Relaxed crystal structures

TiCuSi (P-62m), relaxed in r2SCAN:
{"group": "P-62m", "cell": {"a": 6.128, "c": 3.784}, "sites": [["Ti", "3g", 0.5747, 0, 0.5], ["Cu", "3f", 0.2432, 0, 0], ["Si", "2c", "1/3", "2/3", 0], ["Si", "1b", 0, 0, 0.5]]}
